Relaxed structures: P2/c ScNbO4(110) on Fm-3m Li2Se(110)

2 cells of ScNbO4(110) on 3 of Li2Se(110), with [1-10] along [1-1-2]; the film is strained by +1.5% and −2.1% in the plane and +0.6% along its normal. The learned potential PET-MAD placed the film on the substrate, for up to three pairs of terminations. DFT then relaxed up to 6 Å on each side of the interface, with the rest of the substrate held and the rest of the film rigid, and the same atoms of each slab alone.

The interface (54 Li, 20 Nb, 80 O, 20 Sc and 27 Se atoms), relaxed in r2SCAN+rVV10:
201
Lattice="4.2101 5.9539 0 -8.4201 5.9539 0 0 0 50.4" pbc="T T F"
Se -8.417 5.953 6.642
Se -4.207 5.953 6.642
Se 0.004 5.953 6.642
Li -6.311 4.629 6.74
Li -2.101 4.629 6.74
Li 2.109 4.629 6.74
Li -6.313 7.276 6.746
Li -2.103 7.276 6.746
Li 2.107 7.276 6.746
Li -0.001 1.465 8.725
Se -2.102 2.977 8.686
Li -4.21 4.489 8.729
Li 0.001 4.489 8.729
Li -4.211 7.419 8.725
Li -0.001 7.419 8.725
Se -6.312 8.931 8.686
Se -2.102 8.931 8.686
Li -4.21 10.443 8.729
Li -6.311 4.47 10.822
Li -2.101 4.47 10.822
Li 2.109 4.47 10.822
Se -8.419 5.954 10.838
Se -4.209 5.954 10.838
Se 0.001 5.954 10.838
Li -6.315 7.441 10.822
Li -2.105 7.441 10.822
Li 2.105 7.441 10.822
Li 0 1.488 12.916
Se -2.105 2.977 12.916
Se 2.105 2.977 12.916
Li -4.21 4.465 12.916
Li 0 4.465 12.916
Li -4.21 7.442 12.916
Li 0 7.442 12.916
Se -2.105 8.931 12.916
Li -4.21 10.419 12.916
Se 0 0 15.021
Li -2.105 1.488 15.021
Li -6.315 4.465 15.021
Li -2.105 4.465 15.021
Li 2.105 4.465 15.021
Se -4.21 5.954 15.021
Se 0 5.954 15.021
Li -6.315 7.442 15.021
Li -2.105 7.442 15.021
Li 0 1.488 17.127
Se -2.105 2.977 17.127
Se 2.105 2.977 17.127
Li -4.21 4.465 17.127
Li 0 4.465 17.127
Li -4.21 7.442 17.127
Li 0 7.442 17.127
Se -2.105 8.931 17.127
Li -4.21 10.419 17.127
Se 0.009 0.012 19.221
Li 2.121 4.486 19.227
Se -4.223 5.942 19.226
Se -0.001 5.959 19.211
Li -6.317 7.447 19.228
Li -2.127 7.426 19.232
Li -2.105 10.415 19.231
Li -2.085 1.499 19.251
Li -2.128 4.459 19.253
Li 0.036 7.52 21.247
Li -0.049 4.422 21.252
Li -4.28 7.389 21.34
Li -4.142 10.455 21.327
Li -0.002 1.5 21.361
Se -2.103 2.981 21.42
Se 2.117 3.005 21.36
Li -4.218 4.467 21.385
Se -2.129 8.91 21.365
Li 2.129 4.695 23.157
Se -0.015 5.999 23.217
Li -2.193 7.222 23.161
Se 0.033 0.05 23.382
Se -4.247 5.882 23.434
Li -6.229 7.481 23.506
Li -2.064 4.57 23.552
Li 2.114 7.344 23.641
Li -2.161 10.354 23.574
O -1.544 4.433 25.416
O -5.879 7.728 25.438
O 1.522 7.389 25.499
O -2.75 10.181 25.483
Sc -0.017 5.886 25.914
Nb -6.623 6.038 26.066
Sc -4.289 8.899 26.064
Nb -2.433 3.075 26.325
O 0.154 0.505 26.645
O -4.163 3.54 26.607
O 1.043 4.396 26.617
O -3.234 7.345 26.639
O -5.698 5.802 27.695
O -0.71 6.697 27.715
O -4.927 9.697 27.799
O -1.414 2.776 27.866
Nb 1.594 3.989 28.332
Nb -2.569 6.949 28.301
Sc -4.778 4.066 28.414
Sc -0.502 1.012 28.463
O -2.905 5.09 28.549
O 1.283 2.149 28.623
O -2.311 9.021 28.641
O 1.906 6.053 28.654
O 0.056 4.601 29.449
O -4.14 7.555 29.443
O -3.604 2.588 29.468
O -7.765 5.544 29.505
Sc -1.78 3.763 29.728
Nb 0.369 6.697 29.735
Sc -5.98 6.753 29.707
Nb -3.849 9.646 29.734
O 2.69 3.854 30.232
O -1.516 6.82 30.217
O -5.12 4.925 30.345
O -0.936 1.925 30.363
O 1.046 6.326 31.444
O -3.164 9.303 31.444
O -2.541 4.368 31.534
O -6.751 7.345 31.534
Nb -0.217 1.523 32.031
Nb -4.427 4.5 32.031
Sc 1.908 4.483 32.049
Sc -2.302 7.46 32.049
O 0.078 3.611 32.313
O 3.692 5.631 32.287
O -4.132 6.588 32.313
O -0.518 8.608 32.287
O -1.742 2.16 33.152
O -5.952 5.137 33.152
O -1.148 6.092 33.176
O -5.358 9.069 33.176
Nb -1.445 4.246 33.437
Nb -5.655 7.223 33.437
Sc 0.639 7.24 33.416
Sc -3.571 10.217 33.416
O 0.878 1.4 33.931
O -3.332 4.377 33.931
O 1.501 5.399 34.024
O -2.709 8.376 34.024
O -0.764 3.864 35.139
O -4.974 6.841 35.139
O -0.141 7.861 35.229
O -4.351 10.838 35.229
Sc 0.098 2.022 35.744
Sc -4.112 4.999 35.744
Nb 2.183 5.015 35.725
Nb -2.027 7.992 35.725
O 1.882 3.169 35.982
O -2.328 6.146 35.982
O 2.478 7.103 36.008
O -1.732 10.08 36.008
O 0.658 5.653 36.846
O -3.552 8.63 36.846
O -2.958 3.631 36.871
O -7.168 6.608 36.871
Sc -1.171 4.778 37.111
Nb 0.955 7.739 37.132
Sc -5.381 7.755 37.111
Nb -3.255 10.716 37.132
O 3.278 4.892 37.626
O -0.932 7.869 37.626
O -0.309 2.937 37.719
O -4.52 5.914 37.719
O 1.661 7.329 38.815
O -2.549 10.306 38.815
O -1.96 5.402 38.927
O -6.17 8.379 38.927
Nb 0.37 2.567 39.419
Nb -3.84 5.543 39.419
Sc 2.523 5.506 39.444
Sc -1.687 8.483 39.444
O 0.124 0.72 39.679
O -4.086 3.697 39.679
O 0.684 4.663 39.719
O -3.526 7.64 39.719
O -1.167 3.207 40.513
O -5.377 6.184 40.513
O -0.545 7.115 40.539
O -4.755 10.092 40.539
Sc -2.941 2.247 40.752
Sc -7.151 5.224 40.752
Nb -0.88 5.28 40.816
Nb -5.09 8.257 40.816
O 1.444 2.55 41.383
O -2.766 5.527 41.383
O 2.263 6.479 41.386
O -1.948 9.456 41.386
O -0.315 4.899 42.518
O -4.525 7.876 42.518
O -3.597 2.566 42.619
O -7.807 5.543 42.619
Nb 3.173 6.187 43.011
Nb -1.037 9.164 43.011
Sc 0.792 3.386 43.099
Sc -3.418 6.363 43.099
O -0.514 1.907 43.726
O -4.724 4.884 43.726
O 2.194 4.77 43.773
O -2.017 7.747 43.773

The strained slab of P2/c ScNbO4(110) alone (20 Nb, 80 O and 20 Sc atoms), relaxed in r2SCAN+rVV10:
120
Lattice="4.2101 5.9539 0 -8.4201 5.9539 0 0 0 32" pbc="T T F"
O -1.447 4.483 6.795
O -5.658 7.462 6.796
O 1.252 7.348 6.852
O -2.957 10.326 6.853
Sc -0.059 5.874 7.462
Sc -4.268 8.852 7.463
Nb -2.419 3.061 7.559
Nb -6.629 6.039 7.559
O 0.148 0.727 7.977
O -4.062 3.703 7.977
O 1.059 4.379 8.075
O -3.15 7.356 8.075
O -1.521 2.782 9.189
O -5.731 5.759 9.189
O -0.698 6.696 9.203
O -4.908 9.673 9.203
Sc -0.522 1.067 9.834
Sc -4.732 4.044 9.834
Nb 1.623 3.988 9.78
Nb -2.587 6.965 9.78
O 1.286 2.15 10.054
O -2.924 5.127 10.054
O 1.918 6.057 10.08
O -2.292 9.034 10.08
O -3.596 2.59 10.907
O 0.056 4.594 10.871
O -7.806 5.567 10.907
O -4.154 7.571 10.871
Sc -1.783 3.759 11.139
Sc -5.993 6.736 11.139
Nb 0.377 6.695 11.156
Nb -3.833 9.672 11.156
O 2.702 3.864 11.658
O -1.509 6.841 11.658
O -0.921 1.937 11.769
O -5.131 4.914 11.769
O 1.049 6.329 12.866
O -3.161 9.306 12.866
O -2.538 4.372 12.956
O -6.748 7.349 12.956
Nb -0.214 1.526 13.453
Nb -4.424 4.503 13.453
Sc 1.911 4.487 13.471
Sc -2.299 7.464 13.471
O 0.081 3.614 13.735
O 3.695 5.635 13.709
O -4.129 6.591 13.735
O -0.515 8.612 13.709
O -1.739 2.164 14.574
O -5.949 5.141 14.574
O -1.145 6.096 14.598
O -5.355 9.073 14.598
Sc 0.642 7.244 14.838
Sc -3.568 10.221 14.838
Nb -1.442 4.25 14.859
Nb -5.652 7.227 14.859
O 0.881 1.404 15.353
O -3.329 4.38 15.353
O 1.504 5.402 15.446
O -2.706 8.379 15.446
O -0.761 3.868 16.561
O -4.971 6.845 16.561
O -0.138 7.864 16.651
O -4.348 10.841 16.651
Nb 2.187 5.019 17.147
Nb -2.023 7.996 17.147
Sc 0.101 2.025 17.166
Sc -4.109 5.002 17.166
O 1.885 3.173 17.404
O -2.325 6.15 17.404
O 2.481 7.107 17.43
O -1.729 10.084 17.43
O -2.955 3.634 18.293
O 0.661 5.656 18.268
O -7.165 6.611 18.293
O -3.549 8.633 18.268
Sc -1.168 4.782 18.533
Sc -5.378 7.759 18.533
Nb 0.958 7.742 18.553
Nb -3.252 10.719 18.553
O 3.281 4.896 19.048
O -0.929 7.873 19.048
O -0.306 2.941 19.141
O -4.516 5.918 19.141
O 1.664 7.332 20.236
O -2.546 10.309 20.236
O -1.957 5.405 20.349
O -6.167 8.382 20.349
Nb 0.373 2.57 20.84
Nb -3.837 5.547 20.84
Sc 2.526 5.509 20.866
Sc -1.684 8.486 20.866
O 0.127 0.724 21.101
O -4.083 3.701 21.101
O 0.687 4.667 21.141
O -3.523 7.644 21.141
O -1.164 3.21 21.935
O -5.374 6.187 21.935
O -0.542 7.119 21.961
O -4.752 10.096 21.961
Sc -2.938 2.25 22.174
Sc -7.148 5.227 22.174
Nb -0.877 5.283 22.238
Nb -5.087 8.26 22.238
O 1.448 2.554 22.805
O -2.763 5.531 22.805
O 2.266 6.482 22.808
O -1.945 9.459 22.808
O -0.312 4.903 23.94
O -4.522 7.88 23.94
O -3.594 2.569 24.041
O -7.804 5.546 24.041
Nb 3.176 6.191 24.433
Nb -1.034 9.168 24.433
Sc 0.795 3.39 24.521
Sc -3.415 6.367 24.521
O -0.511 1.91 25.148
O -4.721 4.887 25.148
O 2.197 4.774 25.195
O -2.013 7.751 25.195
